Relaxed surfaces of Bi3GaO6 (Cmc21)

Miller indices refer to the conventional cell with roughly a = 9.6 Å, b = 12.2 Å, c = 5.4 Å. A slab's termination, or an adsorbate's site, needn't be the most stable one. Unless it was free, the lattice is the bulk crystal's, which may come from another functional.

A (010) slab (12 Bi, 4 Ga and 24 O atoms), relaxed in r2SCAN with the first 16 atoms held:
40
Lattice="5.4471 0 0 0 9.5155 0 0 0 25.5374" pbc="T T F"
O 1.641 0 10.111
Ga 5.303 0 10.451
Bi 2.876 1.824 11.377
Bi 2.876 7.691 11.377
Bi 0.079 4.758 11.576
O 4.354 0 12.05
O 4.11 3.337 12.372
O 4.11 6.179 12.372
O 1.387 3.337 13.165
O 1.387 6.179 13.165
O 1.63 0 13.487
Bi 2.802 4.758 13.961
Bi 0.152 1.824 14.16
Bi 0.152 7.691 14.16
Ga 2.58 0 15.086
O 4.365 0 15.427
O 1.391 1.484 7.379
O 1.391 8.032 7.379
O 1.461 4.758 7.683
Bi 2.602 0 8.065
Bi 0.179 2.937 8.227
Bi 0.179 6.579 8.227
Ga 2.527 4.758 9.203
O 4.301 4.758 9.527
O 4.447 1.543 9.805
O 4.447 7.972 9.805
O 1.655 3.205 9.855
O 1.655 6.311 9.855
O 1.724 1.543 15.732
O 4.378 3.205 15.682
O 4.378 6.311 15.682
O 1.724 7.972 15.732
O 1.577 4.758 16.01
Ga 5.251 4.758 16.334
Bi 2.903 2.937 17.31
Bi 2.903 6.579 17.31
Bi 5.325 0 17.472
O 4.185 4.758 17.854
O 4.114 1.484 18.158
O 4.114 8.032 18.158

A (010) slab (12 Bi, 4 Ga and 24 O atoms), relaxed in r2SCAN with the first 26 atoms held:
40
Lattice="5.4471 0 0 0 9.5155 0 0 0 25.5374" pbc="T T F"
O 1.391 1.484 6.129
O 1.391 8.032 6.129
O 1.461 4.758 6.433
Bi 2.602 0 6.815
Bi 0.179 2.937 6.977
Bi 0.179 6.579 6.977
Ga 2.527 4.758 7.953
O 4.301 4.758 8.277
O 4.447 1.543 8.555
O 1.655 3.205 8.605
O 1.655 6.311 8.605
O 4.447 7.972 8.555
O 1.641 0 8.861
Ga 5.303 0 9.201
Bi 2.876 1.824 10.127
Bi 2.876 7.691 10.127
Bi 0.079 4.758 10.326
O 4.354 0 10.8
O 4.11 3.337 11.122
O 4.11 6.179 11.122
O 1.387 3.337 11.915
O 1.387 6.179 11.915
O 1.63 0 12.237
Bi 2.802 4.758 12.711
Bi 0.152 1.824 12.91
Bi 0.152 7.691 12.91
Ga 2.54 0 13.883
O 4.351 0 14.282
O 4.381 3.206 14.434
O 4.381 6.31 14.434
O 1.7 1.552 14.496
O 1.7 7.963 14.496
O 1.582 4.758 14.755
Ga 5.257 4.758 15.081
Bi 2.914 2.94 16.073
Bi 2.914 6.575 16.073
Bi 5.314 0 16.277
O 4.197 4.758 16.608
O 4.109 1.497 16.955
O 4.109 8.018 16.955

A (010) slab with H added as an adsorbate (12 Bi, 4 Ga, 1 H and 24 O atoms), relaxed in r2SCAN with the first 26 atoms held:
41
Lattice="5.4471 0 0 0 9.5155 0 0 0 25.5374" pbc="T T F"
O 1.391 1.484 6.129
O 1.391 8.032 6.129
O 1.461 4.758 6.433
Bi 2.602 0 6.815
Bi 0.179 2.937 6.977
Bi 0.179 6.579 6.977
Ga 2.527 4.758 7.953
O 4.301 4.758 8.277
O 4.447 1.543 8.555
O 1.655 3.205 8.605
O 1.655 6.311 8.605
O 4.447 7.972 8.555
O 1.641 0 8.861
Ga 5.303 0 9.201
Bi 2.876 1.824 10.127
Bi 2.876 7.691 10.127
Bi 0.079 4.758 10.326
O 4.354 0 10.8
O 4.11 3.337 11.122
O 4.11 6.179 11.122
O 1.387 3.337 11.915
O 1.387 6.179 11.915
O 1.63 0 12.237
Bi 2.802 4.758 12.711
Bi 0.152 1.824 12.91
Bi 0.152 7.691 12.91
Ga 2.595 9.494 13.854
O 4.393 0.027 14.292
O 4.28 3.297 14.454
O 1.772 7.922 14.497
O 1.753 1.468 14.621
O 4.405 6.37 14.722
O 1.576 4.7 14.753
Ga 5.254 4.756 15.135
Bi 2.812 2.837 15.993
Bi 2.698 6.707 16.043
Bi 5.146 9.443 16.345
O 4.387 1.734 16.902
O 4.68 4.669 16.916
O 3.422 8.466 16.887
H 5.012 3.913 17.416

A (010) slab with H added as an adsorbate (12 Bi, 4 Ga, 1 H and 24 O atoms), relaxed in r2SCAN with the first 26 atoms held:
41
Lattice="5.4471 0 0 0 9.5155 0 0 0 25.5374" pbc="T T F"
O 1.391 1.484 6.129
O 1.391 8.032 6.129
O 1.461 4.758 6.433
Bi 2.602 0 6.815
Bi 0.179 2.937 6.977
Bi 0.179 6.579 6.977
Ga 2.527 4.758 7.953
O 4.301 4.758 8.277
O 4.447 1.543 8.555
O 1.655 3.205 8.605
O 1.655 6.311 8.605
O 4.447 7.972 8.555
O 1.641 0 8.861
Ga 5.303 0 9.201
Bi 2.876 1.824 10.127
Bi 2.876 7.691 10.127
Bi 0.079 4.758 10.326
O 4.354 0 10.8
O 4.11 3.337 11.122
O 4.11 6.179 11.122
O 1.387 3.337 11.915
O 1.387 6.179 11.915
O 1.63 0 12.237
Bi 2.802 4.758 12.711
Bi 0.152 1.824 12.91
Bi 0.152 7.691 12.91
Ga 2.59 0.002 13.855
O 4.382 -0.001 14.32
O 4.338 3.215 14.54
O 4.33 6.286 14.522
O 1.749 1.529 14.568
O 1.749 7.999 14.579
O 1.569 4.763 14.726
Ga 5.251 4.756 15.07
Bi 2.758 2.845 16.025
Bi 2.775 6.674 16.023
Bi 5.213 0.013 16.35
O 4.539 4.755 16.821
O 3.89 1.422 17.01
O 3.989 8.033 17.004
H 5.085 4.803 17.61

A (010) slab with H added as an adsorbate (12 Bi, 4 Ga, 1 H and 24 O atoms, net moment 1 μB), relaxed in r2SCAN with the first 26 atoms held:
41
Lattice="5.4471 0 0 0 9.5155 0 0 0 25.5374" pbc="T T F"
O 1.391 1.484 6.129
O 1.391 8.032 6.129
O 1.461 4.758 6.433
Bi 2.602 0 6.815
Bi 0.179 2.937 6.977
Bi 0.179 6.579 6.977
Ga 2.527 4.758 7.953
O 4.301 4.758 8.277
O 4.447 1.543 8.555
O 1.655 3.205 8.605
O 1.655 6.311 8.605
O 4.447 7.972 8.555
O 1.641 0 8.861
Ga 5.303 0 9.201
Bi 2.876 1.824 10.127
Bi 2.876 7.691 10.127
Bi 0.079 4.758 10.326
O 4.354 0 10.8
O 4.11 3.337 11.122
O 4.11 6.179 11.122
O 1.387 3.337 11.915
O 1.387 6.179 11.915
O 1.63 0 12.237
Bi 2.802 4.758 12.711
Bi 0.152 1.824 12.91
Bi 0.152 7.691 12.91
Ga 2.608 0.017 13.805
O 4.39 9.476 14.034
O 1.83 1.623 14.442
O 4.49 6.259 14.432
O 4.466 3.165 14.547
O 1.714 8.047 14.576
O 1.672 4.668 14.947
Ga 5.324 4.737 15.17
Bi 2.899 2.961 16.015
Bi 3.15 6.695 16.147
Bi 0.376 9.419 16.338
O 4.191 4.767 16.65
O 4.666 7.838 16.976
O 4.297 1.418 17.132
H 3.789 0.977 17.828

A (010) slab (12 Bi, 4 Ga and 24 O atoms), relaxed in r2SCAN with the first 26 atoms held:
40
Lattice="5.4471 0 0 0 9.5155 0 0 0 25.5374" pbc="T T F"
O 1.391 1.484 6.129
O 1.391 8.032 6.129
O 1.461 4.758 6.433
Bi 2.602 0 6.815
Bi 0.179 2.937 6.977
Bi 0.179 6.579 6.977
Ga 2.527 4.758 7.953
O 4.301 4.758 8.277
O 4.447 1.543 8.555
O 1.655 3.205 8.605
O 1.655 6.311 8.605
O 4.447 7.972 8.555
O 1.641 0 8.861
Ga 5.303 0 9.201
Bi 2.876 1.824 10.127
Bi 2.876 7.691 10.127
Bi 0.079 4.758 10.326
O 4.354 0 10.8
O 4.11 3.337 11.122
O 4.11 6.179 11.122
O 1.387 3.337 11.915
O 1.387 6.179 11.915
O 1.63 0 12.237
Bi 2.802 4.758 12.711
Bi 0.152 1.824 12.91
Bi 0.152 7.691 12.91
Ga 2.538 0.001 13.886
O 4.352 9.481 14.266
O 4.364 6.258 14.394
O 1.731 1.592 14.459
O 4.41 3.151 14.498
O 1.671 7.997 14.522
O 1.587 4.763 14.769
Ga 5.261 4.74 15.094
Bi 2.842 2.92 16.049
Bi 2.998 6.576 16.097
Bi 5.286 0.045 16.269
O 4.197 4.751 16.618
O 3.743 1.24 16.894
O 4.439 7.831 16.914

A (010) slab (12 Bi, 4 Ga and 24 O atoms), relaxed in HSE06+D4 with the first 26 atoms held:
40
Lattice="5.4471 0 0 0 9.5155 0 0 0 25.5374" pbc="T T F"
O 1.391 1.484 6.129
O 1.391 8.032 6.129
O 1.461 4.758 6.433
Bi 2.602 0 6.815
Bi 0.179 2.937 6.977
Bi 0.179 6.579 6.977
Ga 2.527 4.758 7.953
O 4.301 4.758 8.277
O 4.447 1.543 8.555
O 1.655 3.205 8.605
O 1.655 6.311 8.605
O 4.447 7.972 8.555
O 1.641 0 8.861
Ga 5.303 0 9.201
Bi 2.876 1.824 10.127
Bi 2.876 7.691 10.127
Bi 0.079 4.758 10.326
O 4.354 0 10.8
O 4.11 3.337 11.122
O 4.11 6.179 11.122
O 1.387 3.337 11.915
O 1.387 6.179 11.915
O 1.63 0 12.237
Bi 2.802 4.758 12.711
Bi 0.152 1.824 12.91
Bi 0.152 7.691 12.91
Ga 2.53 0 13.869
O 4.339 0 14.264
O 4.383 3.207 14.406
O 4.383 6.309 14.406
O 1.689 1.551 14.48
O 1.689 7.964 14.48
O 1.581 4.758 14.73
Ga 5.261 4.758 15.048
Bi 2.928 2.941 16.028
Bi 2.928 6.574 16.028
Bi 5.299 0 16.238
O 4.192 4.758 16.564
O 4.106 1.497 16.903
O 4.106 8.018 16.903

A (010) slab with H added as an adsorbate (12 Bi, 4 Ga, 1 H and 24 O atoms, net moment 1 μB), relaxed in HSE06+D4 with the first 26 atoms held:
41
Lattice="5.4471 0 0 0 9.5155 0 0 0 25.5374" pbc="T T F"
O 1.391 1.484 6.129
O 1.391 8.032 6.129
O 1.461 4.758 6.433
Bi 2.602 0 6.815
Bi 0.179 2.937 6.977
Bi 0.179 6.579 6.977
Ga 2.527 4.758 7.953
O 4.301 4.758 8.277
O 4.447 1.543 8.555
O 1.655 3.205 8.605
O 1.655 6.311 8.605
O 4.447 7.972 8.555
O 1.641 0 8.861
Ga 5.303 0 9.201
Bi 2.876 1.824 10.127
Bi 2.876 7.691 10.127
Bi 0.079 4.758 10.326
O 4.354 0 10.8
O 4.11 3.337 11.122
O 4.11 6.179 11.122
O 1.387 3.337 11.915
O 1.387 6.179 11.915
O 1.63 0 12.237
Bi 2.802 4.758 12.711
Bi 0.152 1.824 12.91
Bi 0.152 7.691 12.91
Ga 2.601 0.011 13.792
O 4.38 9.479 13.998
O 1.823 1.619 14.429
O 4.49 6.251 14.404
O 4.447 3.17 14.505
O 1.711 8.035 14.546
O 1.663 4.639 14.918
Ga 5.32 4.728 15.131
Bi 2.894 2.954 15.961
Bi 3.171 6.684 16.103
Bi 0.366 9.409 16.302
O 4.182 4.767 16.602
O 4.666 7.828 16.924
O 4.294 1.4 17.065
H 3.826 1.022 17.817
